Relaxed point defects in CdCuNaGeS4 (I-4)

Each is one defect in a periodic cell, named by the atoms that it adds and removes. Nearby atoms may have rearranged, and its site needn't be the most stable one. Unless it was free, the lattice is the bulk crystal's, which may come from another functional.

One S vacancy (Cd6Cu6Ge6Na6S23, charge +2), relaxed in r2SCAN:
47
Lattice="-2.988 8.9639 -4.9182 2.988 8.9639 4.9182 8.9639 -2.988 -4.9182" pbc="T T T"
Na 5.951 8.974 -7.455
Na 6.047 3.049 -7.098
S 7.609 10.794 -6.225
S 4.393 7.109 -6.127
S 7.698 4.984 -5.793
Cu 5.662 5.555 -5.163
Cu 6.047 11.996 -4.951
Cu 6.051 -0.112 -4.832
Cd 2.947 8.775 -4.843
Cd 2.871 3.133 -4.74
S 5.066 10.139 -3.968
S 7.095 1.615 -3.776
S -1.231 10.3 -3.742
S 1.141 7.478 -3.626
S 7.197 13.468 -3.637
S 4.699 4.416 -3.521
Na 8.745 6.051 -3.017
Na 3.156 11.899 -3.044
Ge 6.006 2.973 -2.388
Ge -0.003 8.994 -2.449
Ge 5.95 14.87 -2.441
Na 3.034 0.099 -2.329
Na 2.847 5.924 -2.175
Ge 5.712 9.335 -2.074
S 1.576 10.208 -1.394
S 7.491 4.225 -1.266
S 10.365 7.658 -1.32
S 4.474 13.682 -1.255
S 4.617 7.719 -1.189
S 1.405 16.162 -1.193
S 1.294 4.023 -1.082
S 4.712 1.816 -0.987
S 7.341 10.18 -0.966
Cd 0.557 12.326 -0.584
Cd 11.841 5.954 -0.052
Cu 3.036 8.981 -0.045
Cu 2.973 14.924 0.003
Cu 2.98 2.928 0.061
Cd 0.034 5.914 0.05
Cd 6.095 5.928 0.079
S 4.148 4.635 1.127
S 1.813 7.429 1.102
S 4.142 10.541 1.236
S 7.773 7.374 1.285
S 1.781 13.426 1.297
Ge 3.018 6.089 2.391
Ge 2.891 11.889 2.487

One S vacancy (Cd6Cu6Ge6Na6S23, charge -2), relaxed in r2SCAN:
47
Lattice="-2.988 8.9639 -4.9182 2.988 8.9639 4.9182 8.9639 -2.988 -4.9182" pbc="T T T"
Ge 3.039 5.992 -7.394
Na 6.096 9.041 -7.196
S 7.608 4.733 -6.102
S 4.426 7.18 -6.087
S 7.631 10.874 -5.966
Cu 5.726 5.538 -5.252
Cu 5.993 0.036 -4.957
Cu 5.89 12.008 -4.971
Cu 0.064 5.998 -4.931
Cd 9.002 2.967 -4.813
Cd 3.075 9.04 -4.753
Cd 8.572 8.687 -4.529
S 7.178 13.572 -3.77
S 7.179 1.572 -3.654
S 4.671 4.305 -3.709
S 1.213 7.591 -3.749
S -1.207 10.357 -3.693
S 4.909 10.353 -3.708
Na 8.735 6.241 -2.748
Ge 6.196 8.586 -2.678
Na 8.996 11.859 -2.641
Ge 0.027 3.053 -2.494
Na 3.036 11.942 -2.468
Ge 5.969 2.997 -2.438
Ge 0.051 8.99 -2.439
Na 3.003 6.052 -2.341
S 7.348 4.298 -1.256
S 7.437 10.108 -1.309
S 10.56 7.805 -1.247
S 1.436 10.172 -1.238
S 4.642 13.765 -1.206
S 1.465 16.199 -1.218
S 4.602 1.81 -1.133
S 1.417 4.183 -1.133
S 4.513 7.829 -1.022
Cd 5.964 11.778 -0.174
Cd 5.874 6.04 0.022
Cu 2.885 8.97 0.031
Cu 3 2.986 0.069
S 1.899 13.34 1.084
S 7.839 7.366 1.156
S 4.171 10.557 1.205
S 4.15 4.596 1.27
S 1.722 7.443 1.302
Na 6.046 8.995 2.358
Ge 2.963 6.031 2.528
Cd 2.992 9.007 4.849

One S vacancy (Cd6Cu6Ge6Na6S23, charge +1, atomic moments summing to 0.7 μB), relaxed in r2SCAN:
47
Lattice="-2.988 8.9639 -4.9182 2.988 8.9639 4.9182 8.9639 -2.988 -4.9182" pbc="T T T"
Na 5.931 8.997 -7.239
Na 5.965 2.943 -7.035
S 7.663 10.848 -6.211
S 4.348 7.056 -6.118
S 7.704 4.956 -5.812
Cu 5.678 5.541 -5.174
Cu 6.017 11.932 -4.916
Cu 6.023 -0.071 -4.83
Cd 9.012 2.935 -4.807
Cd 2.939 3.102 -4.752
Cd 3.009 8.821 -4.787
S 5.2 9.959 -4.089
S 7.117 1.598 -3.713
S 1.103 7.522 -3.698
S -1.272 10.355 -3.677
S 7.194 13.43 -3.64
S 4.721 4.432 -3.506
Na 3.294 11.861 -3.23
Na 8.733 6.071 -2.945
Ge -0.01 9.005 -2.456
Na 3.096 0.107 -2.424
Ge 6 2.982 -2.365
Ge 5.93 14.821 -2.443
Na 2.773 5.919 -2.289
Ge 5.267 9.666 -1.828
S 1.614 10.198 -1.452
S 4.637 7.574 -1.377
S 10.372 7.673 -1.281
S 4.459 13.631 -1.253
S 7.483 4.215 -1.229
S 1.435 16.218 -1.215
S 1.296 4.047 -1.071
S 4.685 1.817 -0.988
S 7.261 10.126 -0.905
Cd 0.658 12.364 -0.692
Cu 3.21 8.962 -0.168
Cd 6.036 5.977 0.014
Cd 11.852 5.96 -0.009
Cu 2.955 14.908 -0.023
Cu 2.978 2.948 0.092
S 1.848 7.483 1.085
S 4.178 4.617 1.2
S 7.786 7.323 1.254
S 4.137 10.555 1.266
S 1.769 13.426 1.302
Ge 3.037 6.135 2.382
Ge 2.886 11.896 2.506

One S vacancy (Cd6Cu6Ge6Na6S23, charge -1, atomic moments summing to 0.6 μB), relaxed in r2SCAN:
47
Lattice="-2.988 8.9639 -4.9182 2.988 8.9639 4.9182 8.9639 -2.988 -4.9182" pbc="T T T"
Na 6.029 9.016 -7.273
S 4.401 7.166 -6.097
S 7.597 10.845 -6.054
S 7.588 4.785 -5.977
Cu 5.649 5.53 -5.201
Cu 5.898 12.005 -4.964
Cu 0.035 6.037 -4.918
Cd 8.987 2.919 -4.822
Cd 3.081 8.977 -4.733
Cd 8.705 8.925 -4.589
S 7.148 1.566 -3.677
S 1.19 7.589 -3.653
S -1.226 10.339 -3.697
S 4.922 10.347 -3.719
S 7.155 13.554 -3.739
S 4.639 4.325 -3.622
Na 8.785 6.148 -2.976
Ge 6.325 8.736 -2.706
Na 3.051 0.047 -2.46
Na 9.045 11.965 -2.546
Ge 5.98 14.957 -2.481
Ge 5.981 2.992 -2.418
Ge -0.009 8.995 -2.391
Na 3.024 11.874 -2.4
Na 2.962 6.036 -2.218
S 7.41 4.304 -1.31
S 10.475 7.747 -1.311
S 7.453 10.196 -1.275
S 4.652 7.854 -1.209
S 4.591 13.785 -1.195
S 1.423 16.185 -1.192
S 4.647 1.797 -1.084
S 1.374 4.104 -1.129
S 1.331 10.178 -1.091
Cd 11.891 6.012 -0.063
Cu 3.008 8.945 -0.06
Cd 5.96 11.86 -0.127
Cd 5.929 6.034 -0.042
Cu 8.965 8.986 -0.05
Cu 3.006 2.96 0.069
S 1.873 13.353 1.127
S 4.21 4.573 1.23
S 1.827 7.367 1.169
S 7.802 7.39 1.167
S 4.18 10.538 1.176
Ge 2.984 11.947 2.422
Ge 3.013 5.99 2.481

One Ge vacancy (Cd6Cu6Ge5Na6S24, charge -4), relaxed in r2SCAN:
47
Lattice="-2.988 8.9639 -4.9182 2.988 8.9639 4.9182 8.9639 -2.988 -4.9182" pbc="T T T"
S 7.592 4.577 -6.311
Na 6.032 8.923 -6.143
S 4.243 6.962 -5.929
S 7.777 10.922 -5.828
Cd 2.922 9.135 -5.003
Cu 6.301 5.843 -4.925
Cu 5.848 11.927 -4.865
Cu 6.123 0.28 -4.762
Cd 8.96 2.971 -4.813
S 1.139 7.597 -3.915
S 7.249 7.553 -3.886
S 4.791 10.203 -3.905
S 4.901 4.39 -3.776
S 7.212 13.5 -3.752
S -1.299 10.425 -3.593
S 7.383 1.543 -3.353
Na 3.207 6.256 -2.665
Na 3.109 11.832 -2.74
Ge 0.043 3.112 -2.481
Ge -0.006 8.918 -2.542
Na 8.742 11.676 -2.464
Ge 5.982 14.87 -2.478
Ge 5.942 2.989 -2.414
Na 8.715 6.28 -2.095
S 4.341 1.777 -1.402
S 1.497 10.036 -1.354
S 1.538 16.311 -1.423
S 1.481 4.344 -1.27
S 4.516 13.657 -1.286
S 7.228 4.213 -1.074
S 10.665 7.95 -1.095
S 4.542 7.844 -1.021
S 7.366 10.051 -0.955
Cd 6.061 11.916 -0.12
Cu 2.936 14.946 -0.141
Cd 0.046 0.007 -0.036
Cu 2.887 2.968 0.004
Cd 5.749 6.026 -0.047
Cd 0.14 11.73 0.044
Cu 2.843 8.757 0.082
S 7.971 7.238 1.005
S 3.997 10.674 1.058
S 1.782 13.415 1.15
S 4.07 4.523 1.281
Na 6.024 8.997 1.427
S 1.59 7.445 1.459
Ge 2.987 6.035 2.52

One Ge vacancy (Cd6Cu6Ge5Na6S24, charge -3, atomic moments summing to 0.8 μB), relaxed in r2SCAN:
47
Lattice="-2.988 8.9639 -4.9182 2.988 8.9639 4.9182 8.9639 -2.988 -4.9182" pbc="T T T"
Na 6.031 8.905 -6.358
S 7.597 4.613 -6.253
S 4.244 6.951 -5.955
S 7.752 10.915 -5.896
Cd 2.944 9.077 -5.008
Cu 6.25 5.863 -4.921
Cu 5.839 11.946 -4.903
Cu 6.071 0.233 -4.779
Cd 8.977 2.961 -4.811
S 4.866 10.175 -3.978
S 1.151 7.59 -3.863
S 7.172 7.601 -3.928
S 4.884 4.377 -3.761
S 7.215 13.489 -3.756
S -1.291 10.422 -3.591
S 7.348 1.529 -3.409
Na 3.137 11.767 -2.725
Na 3.222 6.256 -2.605
Ge 0.028 3.125 -2.465
Ge -0.002 8.93 -2.518
Ge 5.972 14.845 -2.486
Ge 5.943 2.966 -2.417
Na 8.756 11.71 -2.409
Na 8.694 6.292 -2.15
S 4.376 1.764 -1.354
S 1.544 16.305 -1.4
S 1.483 4.33 -1.255
S 1.474 10.062 -1.3
S 4.499 13.651 -1.293
S 7.243 4.207 -1.099
S 10.64 7.936 -1.11
S 4.616 7.88 -1.009
S 7.322 10.06 -0.935
Cd 6.017 11.932 -0.08
Cu 2.95 14.95 -0.119
Cd 0.046 0.014 -0.042
Cu 2.9 2.968 0.015
Cd 5.768 6.019 -0.004
Cd 0.099 11.806 0.035
Cu 2.889 8.779 0.052
S 7.95 7.225 1.013
S 4.006 10.687 1.092
S 1.771 13.435 1.173
S 4.102 4.518 1.284
S 1.638 7.443 1.411
Na 6.018 8.994 1.535
Ge 3.012 6.041 2.504

One interstitial S atom (Cd6Cu6Ge6Na6S25, charge -2), loosely relaxed in r2SCAN:
49
Lattice="-2.988 8.9639 -4.9182 2.988 8.9639 4.9182 8.9639 -2.988 -4.9182" pbc="T T T"
Ge 3.173 5.996 -7.296
Na 5.914 9.054 -7.331
S 7.603 10.89 -6.284
S 7.367 4.769 -5.999
S 4.471 7.211 -5.994
Cu 6.22 12.236 -5.071
Cd 8.886 2.944 -5.032
Cd 3.02 3.072 -4.874
Cd 3.119 9.135 -4.881
Cd 8.601 9.06 -4.842
Cu 5.923 5.997 -4.69
S 5.12 10.667 -3.978
S 7.091 1.569 -3.823
S 0.863 7.505 -3.699
S -1.324 10.391 -3.747
S 7.372 13.614 -3.699
S 4.68 4.479 -3.507
S 6.989 7.632 -3.506
Na 9.084 6.01 -3.122
Ge 5.99 2.989 -2.499
S 3.424 8.593 -2.469
Na 8.985 11.891 -2.481
Ge -0.222 8.925 -2.435
Ge 5.653 9.014 -2.319
Na 3.074 11.54 -2.241
Na 3.264 6.063 -1.609
S 7.595 4.207 -1.514
S 10.431 7.741 -1.371
S 1.435 16.161 -1.386
S 4.58 1.756 -1.258
S 1.321 4.1 -1.252
S 7.308 10.26 -1.211
S 4.624 13.767 -1.237
S 0.97 10.16 -0.981
S 5.252 7.772 -0.287
Cu 3.057 8.884 -0.21
Cu 8.856 8.973 -0.092
Cu 2.893 14.9 -0.111
Cu 2.957 2.915 -0.049
Cd 6.35 5.62 0.127
S 1.929 7.179 0.875
S 4.085 10.591 1.053
S 1.702 13.319 1.059
S 4.322 4.336 1.179
S 8.005 7.3 1.228
Na 6.042 8.933 2.11
Ge 3.139 5.9 2.263
Ge 2.898 11.942 2.336
Cd 2.995 9.015 4.722

One interstitial S atom (Cd6Cu6Ge6Na6S25, charge -1, atomic moments summing to 0.8 μB), relaxed in r2SCAN:
49
Lattice="-2.988 8.9639 -4.9182 2.988 8.9639 4.9182 8.9639 -2.988 -4.9182" pbc="T T T"
Ge 3.099 5.992 -7.331
Na 5.901 9.036 -7.316
S 7.588 10.869 -6.254
S 7.435 4.787 -6.02
S 4.405 7.203 -6.025
Cu 6.128 12.217 -5.097
Cd 8.881 2.926 -5.015
Cd 3 3.069 -4.901
Cd 3.018 9.06 -4.868
Cd 8.706 9.071 -4.851
Cu 5.916 6.005 -4.773
S 5.018 10.64 -4.005
S 7.083 1.563 -3.818
S 0.96 7.547 -3.74
S -1.301 10.385 -3.716
S 7.288 13.607 -3.725
S 4.691 4.466 -3.58
S 7.018 7.636 -3.596
Na 9.092 6 -3.087
Ge 5.981 2.996 -2.516
Na 8.985 11.971 -2.5
S 3.579 8.438 -2.421
Ge -0.154 8.938 -2.441
Ge 5.757 9.073 -2.43
Na 3.081 11.582 -2.249
Na 3.276 5.916 -1.635
S 7.543 4.251 -1.51
S 10.427 7.735 -1.358
S 7.333 10.283 -1.266
S 4.582 13.762 -1.253
S 1.408 16.159 -1.327
S 4.584 1.797 -1.236
S 1.31 4.082 -1.219
S 1.083 10.138 -0.99
Cu 3.131 8.833 -0.258
S 5.274 7.874 -0.231
Cu 8.862 8.98 -0.121
Cu 2.924 14.927 -0.088
Cu 2.948 2.911 -0.029
Cd 6.27 5.614 0.164
S 1.94 7.167 0.894
S 4.09 10.6 1.077
S 1.726 13.362 1.101
S 4.293 4.342 1.215
S 7.929 7.334 1.204
Ge 3.121 5.902 2.314
Na 6.012 8.968 2.256
Ge 2.89 11.947 2.36
Cd 2.971 9.02 4.776

One interstitial Cd atom (Cd7Cu6Ge6Na6S24, charge +2), relaxed in r2SCAN:
49
Lattice="-2.988 8.9639 -4.9182 2.988 8.9639 4.9182 8.9639 -2.988 -4.9182" pbc="T T T"
Na 5.947 8.966 -7.399
S 4.382 7.132 -6.154
S 7.644 10.751 -6.141
S 7.814 4.991 -5.922
Na 6.088 3.129 -5.849
Cd 2.914 8.903 -5.011
Cu 5.886 11.958 -4.979
Cu 5.95 6.021 -4.928
S 4.796 10.282 -3.879
S 7.155 1.627 -3.785
S 4.773 4.378 -3.779
S 1.186 7.499 -3.774
S 7.184 7.583 -3.79
S 7.16 13.584 -3.808
S -1.168 10.379 -3.721
Cd 8.135 11.199 -3.551
Na 3.051 12.024 -2.812
Ge 5.901 8.892 -2.551
Ge 5.949 2.977 -2.467
Na 8.936 5.988 -2.486
Ge 0.095 8.975 -2.541
Ge 5.931 14.942 -2.456
Na 3.001 5.981 -2.443
S 1.628 10.177 -1.448
S 7.309 10.164 -1.287
S 4.503 13.728 -1.266
S 4.546 1.808 -1.212
S 1.375 4.179 -1.235
S 7.346 4.193 -1.24
S 4.58 7.787 -1.186
S 10.51 7.782 -1.184
S 1.439 16.155 -1.198
Cd 0.125 11.717 -0.237
Cd 0.065 0.054 -0.045
Cu 2.95 2.98 -0.034
Cd 0.153 5.994 0.04
Cd 5.983 5.991 -0.014
Cu 2.969 8.975 -0.032
Cu 8.926 8.968 -0.025
Cd 5.839 12.003 0.042
Cu 2.956 14.902 -0.017
S 4.12 4.63 1.087
S 7.774 7.374 1.16
S 1.836 7.451 1.23
S 4.075 10.602 1.173
S 1.675 13.396 1.173
Ge 3.062 6.044 2.419
Na 5.937 9.003 2.385
Ge 2.909 11.978 2.478

One interstitial Cd atom (Cd7Cu6Ge6Na6S24, charge +1, atomic moments summing to 0.6 μB), relaxed in r2SCAN:
49
Lattice="-2.988 8.9639 -4.9182 2.988 8.9639 4.9182 8.9639 -2.988 -4.9182" pbc="T T T"
Na 5.86 8.861 -7.6
S 7.49 10.715 -6.42
S 4.361 7.154 -6.136
Na 6.111 3.088 -5.986
S 7.827 4.992 -5.881
Cu 5.948 11.955 -5.096
Cu 5.941 6.025 -4.932
Cd -2.956 8.932 -4.907
Cd 2.961 8.93 -4.941
S 4.829 10.339 -3.869
S 7.131 1.653 -3.817
S 4.777 4.361 -3.817
S 1.169 7.527 -3.772
S 7.181 7.595 -3.802
S 7.088 13.598 -3.759
S -1.145 10.334 -3.747
Cd 8.096 11.202 -3.632
Na 3.082 12.059 -2.776
Ge 5.923 8.92 -2.553
Ge 5.967 3.011 -2.476
Na 2.957 5.922 -2.526
Na 8.989 6.033 -2.521
Ge 0.105 8.99 -2.493
Ge 0.006 2.972 -2.418
Ge 5.875 14.983 -2.443
Na 2.959 0.009 -2.288
S 1.596 10.252 -1.405
S 7.365 4.249 -1.271
S 4.521 7.771 -1.301
S 4.611 1.833 -1.177
S 1.424 4.158 -1.157
S 7.275 10.114 -1.198
S 4.496 13.748 -1.191
S 1.37 16.065 -1.156
S 10.568 7.758 -1.126
Cd 0.051 11.857 -0.256
Cd 5.981 6.069 -0.061
Cu 3.024 9.031 -0.072
Cu 3.004 2.969 0.008
Cu 8.946 8.943 -0.014
Cd 5.843 11.948 0.025
Cd 0.174 5.976 0.084
Cu 2.91 14.854 0.068
S 4.182 4.654 1.072
S 1.877 7.494 1.167
S 7.695 7.453 1.218
S 4.187 10.503 1.25
S 1.684 13.344 1.288
Ge 3.02 6.026 2.362

One interstitial Ge atom (Cd6Cu6Ge7Na6S24, charge +2), loosely relaxed in r2SCAN:
49
Lattice="-2.988 8.9639 -4.9182 2.988 8.9639 4.9182 8.9639 -2.988 -4.9182" pbc="T T T"
Na 5.923 8.873 -7.47
Na 6.172 2.897 -6.222
S 7.573 10.733 -6.24
S 4.366 7.084 -6.14
S 7.78 4.916 -5.936
Cu 5.976 5.971 -4.953
Cd 2.929 8.883 -5.004
Cu 5.785 11.991 -5.02
S 4.815 4.307 -3.86
S 7.167 1.591 -3.812
S 1.175 7.508 -3.773
S 7.151 7.637 -3.834
S 4.805 10.308 -3.793
S 7.137 13.554 -3.794
S -1.172 10.328 -3.74
Ge 7.634 11.173 -3.716
Na 3.012 12.017 -2.738
Na 2.966 5.856 -2.593
Na 8.911 6.003 -2.642
Ge 5.958 2.944 -2.514
Ge 5.917 8.858 -2.456
Ge 0.071 8.954 -2.51
Ge 5.873 14.888 -2.383
S 1.583 10.167 -1.395
S 7.329 4.232 -1.309
S 4.479 7.693 -1.277
S 4.589 1.782 -1.213
S 1.389 4.116 -1.224
S 10.491 7.703 -1.16
S 4.489 13.667 -1.169
S 1.439 16.069 -1.186
S 7.192 10.035 -1.033
Cd 0.195 11.813 -0.145
Cu 2.959 2.918 -0.039
Cd 0.163 5.944 0.029
Cd 5.93 5.988 -0.027
Cu 2.988 8.949 -0.043
Cu 8.951 8.885 0.052
Cd 5.822 11.924 0.134
Cu 2.923 14.833 0.088
S 4.112 4.588 1.092
S 7.757 7.294 1.193
S 1.835 7.43 1.196
S 4.068 10.511 1.245
S 1.673 13.371 1.316
Ge 3.049 6.029 2.39
Na 5.966 8.942 2.409
Ge 2.901 11.918 2.508
Cd 3.079 8.963 4.81

One interstitial Ge atom (Cd6Cu6Ge7Na6S24, charge +1, atomic moments summing to 0.6 μB), loosely relaxed in r2SCAN:
49
Lattice="-2.988 8.9639 -4.9182 2.988 8.9639 4.9182 8.9639 -2.988 -4.9182" pbc="T T T"
Na 5.87 8.858 -7.387
Na 6.146 2.942 -6.282
S 7.584 10.737 -6.302
S 4.29 7.092 -6.099
S 7.772 4.945 -5.89
Cu 5.858 12.032 -4.966
Cu 5.903 5.966 -4.944
Cd 2.902 8.882 -4.92
S 4.77 10.317 -3.877
Ge 7.897 11.1 -3.856
S 7.169 1.593 -3.802
S 4.797 4.292 -3.825
S 1.102 7.491 -3.763
S 7.139 7.557 -3.821
S -1.206 10.332 -3.723
S 7.189 13.467 -3.593
Na 3.031 12.04 -2.774
Na 2.961 5.888 -2.605
Na 8.964 5.99 -2.582
Ge 5.97 8.966 -2.555
Ge 5.982 2.955 -2.486
Ge 0.048 8.964 -2.493
Na 2.973 0.013 -2.418
Ge 5.82 14.898 -2.411
S 4.506 7.753 -1.39
S 1.582 10.192 -1.424
S 7.359 4.24 -1.278
S 4.6 1.797 -1.185
S 1.397 4.115 -1.232
S 1.417 16.079 -1.206
S 10.527 7.682 -1.114
S 4.444 13.678 -1.144
S 7.229 10.041 -1.041
Cd 5.924 6.066 -0.119
Cu 3.029 8.958 -0.114
Cd 0.124 11.724 -0.116
Cu 2.956 2.924 -0.025
Cd 0.153 5.935 0.027
Cu 8.951 8.889 0.05
Cd 0.019 17.83 0.022
Cd 5.834 11.916 0.062
Cu 2.853 14.811 0.083
S 4.145 4.623 1.029
S 1.859 7.44 1.137
S 7.688 7.353 1.199
S 4.109 10.476 1.228
S 1.668 13.308 1.34
Ge 3.056 6.027 2.344
Ge 2.936 11.864 2.507

S in place of one Na atom (Cd6Cu6Ge6Na5S25, charge +1), loosely relaxed in r2SCAN:
48
Lattice="-2.988 8.9639 -4.9182 2.988 8.9639 4.9182 8.9639 -2.988 -4.9182" pbc="T T T"
Cd 6.011 6.087 -9.77
S 5.306 9.447 -7.279
S 7.475 10.759 -6.197
S 7.587 4.731 -6.145
S 4.405 7.18 -6.134
Cu 5.986 5.965 -4.994
Cu 6.03 11.918 -4.889
Cd 3.078 9.043 -4.833
S 4.852 4.305 -3.837
S 1.199 7.584 -3.803
S 7.154 7.557 -3.758
S 7.155 13.592 -3.794
S 7.164 1.515 -3.675
S -1.235 10.415 -3.574
S 4.833 10.423 -3.606
Na 3.033 5.951 -2.603
Na 8.982 11.957 -2.632
Na 8.948 5.952 -2.486
Ge 0.023 8.953 -2.501
Ge 5.971 14.932 -2.497
Ge 5.907 3.035 -2.353
Ge 6.023 8.948 -2.443
Na 2.965 12.012 -2.386
Na 2.95 -0.04 -2.318
S 1.44 4.122 -1.282
S 7.374 4.163 -1.155
S 4.597 7.751 -1.222
S 10.553 7.768 -1.238
S 1.417 10.116 -1.214
S 7.451 10.163 -1.212
S 4.557 1.805 -1.121
S 4.634 13.786 -1.149
S 1.302 16.091 -1.116
Cd 0.183 5.998 -0.214
Cd -0.058 11.901 -0.125
Cd 5.968 5.986 0.022
Cu 3.014 8.939 -0.035
Cu 8.973 8.902 -0.038
Cd 5.951 11.877 -0.034
Cu 2.973 14.942 -0.03
Cu 2.925 2.934 0.079
S 1.799 13.286 1.075
S 4.15 4.582 1.177
S 1.8 7.39 1.159
S 7.753 7.407 1.23
S 4.193 10.495 1.186
Ge 2.967 5.987 2.422
Ge 2.977 11.925 2.386

S in place of one Na atom (Cd6Cu6Ge6Na5S25, charge -1), loosely relaxed in r2SCAN:
48
Lattice="-2.988 8.9639 -4.9182 2.988 8.9639 4.9182 8.9639 -2.988 -4.9182" pbc="T T T"
Cd 6.002 6.105 -9.627
Na 6.052 3.009 -7.444
S 4.452 7.098 -6.293
S 7.657 10.739 -6.063
S 7.737 4.652 -6.014
Cd 3.135 8.925 -5.142
Cu 5.996 5.874 -5.02
Cu 5.982 11.875 -4.973
Cu 0.068 5.926 -4.861
S 6.669 1.628 -3.983
S 4.65 4.46 -3.772
S 7.159 7.487 -3.778
S 1.21 7.658 -3.842
S 4.785 10.32 -3.794
S 7.12 13.506 -3.813
S -1.258 10.433 -3.406
S 8.472 1.302 -2.971
Ge 5.969 8.912 -2.557
Na 2.955 11.897 -2.594
Ge 5.759 3.032 -2.469
Na 2.906 6.072 -2.533
Ge 5.959 14.867 -2.496
Ge 0.047 2.97 -2.426
Na 8.966 5.959 -2.388
Ge 0.051 8.941 -2.415
Na 3.019 -0.052 -2.306
S 1.537 4.138 -1.27
S 7.308 4.113 -1.273
S 7.352 10.135 -1.321
S 4.592 7.751 -1.243
S 1.495 10.111 -1.166
S 4.534 13.689 -1.237
S 4.521 1.826 -1.058
S 10.581 7.784 -1.146
S 1.41 16.16 -0.99
Cd 5.919 5.884 -0.069
Cu 8.759 8.767 -0.09
Cd 5.941 11.905 -0.05
Cu 3.117 8.972 0.022
Cd 0.015 11.873 -0.044
Cu 2.878 2.907 0.171
Cd 0.328 5.892 0.174
S 4.136 4.615 1.23
S 7.662 7.271 1.191
S 1.847 13.273 1.182
S 1.951 7.483 1.317
S 4.253 10.51 1.262
Ge 3.059 6.027 2.592

S in place of one Na atom (Cd6Cu6Ge6Na5S25, charge -3), relaxed in r2SCAN:
48
Lattice="-2.988 8.9639 -4.9182 2.988 8.9639 4.9182 8.9639 -2.988 -4.9182" pbc="T T T"
Na 6.055 2.949 -7.026
S 5.444 9.07 -6.73
S 6.961 10.428 -6.42
S 7.778 4.754 -6.031
S 4.164 6.644 -5.912
Cd 3.38 9.082 -5.195
Cd 8.736 9.145 -5.134
Cd 2.939 3.13 -4.97
Cu 6.123 5.856 -4.919
Cu 0.059 6.111 -4.921
Cd -2.79 8.979 -4.945
Cu 6.019 11.835 -4.901
S 6.931 1.875 -4.209
S 1.378 7.698 -3.754
S 7.309 13.36 -3.819
S 7.091 7.621 -3.708
S 4.703 4.48 -3.643
S -1.145 10.41 -3.606
S 4.73 10.51 -3.47
Ge 5.933 2.974 -2.558
Na 2.676 11.943 -2.592
Ge -0.032 3.089 -2.51
Na 8.941 6.009 -2.541
Ge 0.099 8.985 -2.461
Ge 5.979 14.656 -2.53
Ge 5.915 8.991 -2.398
Na 2.954 6.074 -2.308
S 4.362 13.623 -1.355
S 1.768 16.451 -1.353
S 4.582 1.719 -1.296
S 7.399 4.088 -1.286
S 10.619 7.746 -1.262
S 1.417 4.153 -1.188
S 4.592 7.807 -1.058
S 7.307 10.096 -1.051
S 1.354 10.219 -1.069
Cu 3.038 2.88 -0.02
Cd 6.001 5.86 -0.043
Cu 9.076 8.846 -0.023
Cu 2.95 8.992 0.095
Cd 0.241 5.91 0.313
S 4.095 4.674 1.026
S 7.932 7.161 1.042
S 4.154 10.676 1.143
S 1.744 13.452 1.129
S 1.911 7.425 1.377
Na 6.182 9.039 1.896
Ge 3.118 5.953 2.806

S in place of one Na atom (Cd6Cu6Ge6Na5S25, charge -2, atomic moments summing to 0.7 μB), relaxed in r2SCAN:
48
Lattice="-2.988 8.9639 -4.9182 2.988 8.9639 4.9182 8.9639 -2.988 -4.9182" pbc="T T T"
Na 6.016 2.919 -7.106
S 5.705 9.179 -6.639
S 7.691 4.792 -6.156
S 7.205 10.519 -6.133
S 4.3 6.873 -6.04
Cd 3.424 9.171 -5.236
Cd 8.841 8.953 -4.953
Cd 2.978 3.053 -4.926
Cu 6.092 5.891 -4.944
Cu 0.044 6.089 -4.921
Cd -2.863 8.999 -4.876
Cu 5.989 11.892 -4.788
S 6.982 1.79 -4.137
S 1.345 7.712 -3.853
S 7.264 13.437 -3.75
S 4.734 4.481 -3.692
S -1.146 10.431 -3.681
S 7.11 7.544 -3.643
S 4.721 10.493 -3.436
Ge 5.961 2.985 -2.585
Ge 0.081 8.988 -2.555
Na 2.746 12.014 -2.481
Ge 5.975 14.756 -2.472
Na 8.946 5.949 -2.425
Na 2.942 6.087 -2.44
Ge 5.925 8.962 -2.389
S 4.603 1.752 -1.309
S 1.423 4.165 -1.266
S 1.57 16.301 -1.263
S 7.392 4.068 -1.239
S 10.598 7.741 -1.247
S 1.372 10.18 -1.156
S 4.456 13.661 -1.25
S 4.578 7.757 -1.097
S 7.324 10.074 -1.072
Cu 3.029 2.909 -0.074
Cd 5.996 5.867 -0.049
Cd 0.126 5.966 0.04
Cu 9.027 8.823 -0.019
Cu 2.956 8.97 0.005
S 4.096 4.635 1.056
S 7.858 7.208 1.11
S 4.15 10.6 1.135
S 1.756 13.394 1.133
S 1.809 7.415 1.224
Na 6.082 8.972 2.144
Ge 2.966 11.991 2.399
Ge 2.986 5.986 2.583

S in place of one Cu atom (Cd6Cu5Ge6Na6S25, charge +1), relaxed in r2SCAN:
48
Lattice="-2.988 8.9639 -4.9182 2.988 8.9639 4.9182 8.9639 -2.988 -4.9182" pbc="T T T"
Na 6.129 3.125 -7.37
Na 6.004 8.764 -6.875
S 7.618 10.852 -6.284
S 7.87 4.765 -6.049
S 4.227 6.759 -5.774
Cu 6.05 12.07 -5.115
S 5.235 5.159 -4.991
Cu 6.017 0.004 -4.866
Cd 9.002 2.838 -4.804
Cd 3.057 9.065 -4.472
S 7.198 7.796 -4.015
S 1.259 7.509 -3.782
S 4.949 10.514 -3.809
S 7.199 13.525 -3.772
S -1.225 10.33 -3.653
S 7.129 1.573 -3.595
S 4.208 4.227 -3.356
Na 8.924 6.053 -2.934
Na 2.925 12.052 -2.888
Ge 6.193 9.103 -2.578
Ge 0.11 8.95 -2.498
Ge 5.879 14.736 -2.492
Ge 5.992 2.993 -2.323
Na 3.099 0.063 -2.233
Na 2.779 6.213 -1.821
S 1.553 10.255 -1.402
S 7.422 4.351 -1.324
S 10.428 7.729 -1.254
S 4.753 7.948 -1.315
S 4.429 13.594 -1.28
S 7.508 10.257 -1.194
S 1.414 16.161 -1.187
S 1.342 4.046 -1.143
S 4.686 1.853 -0.948
Cd 0.133 12.079 -0.159
Cd 6.064 6.159 -0.057
Cu 3.029 9.034 -0.149
Cd 5.726 11.716 -0.128
Cu 3.014 14.919 -0.05
Cu 2.935 2.935 0.076
S 4.158 4.754 0.964
S 1.873 7.412 1.008
S 1.854 13.357 1.18
S 7.849 7.411 1.333
S 4.133 10.408 1.314
Ge 3.051 6.091 2.349
Ge 2.932 11.893 2.461
Cd 2.969 9.026 4.844
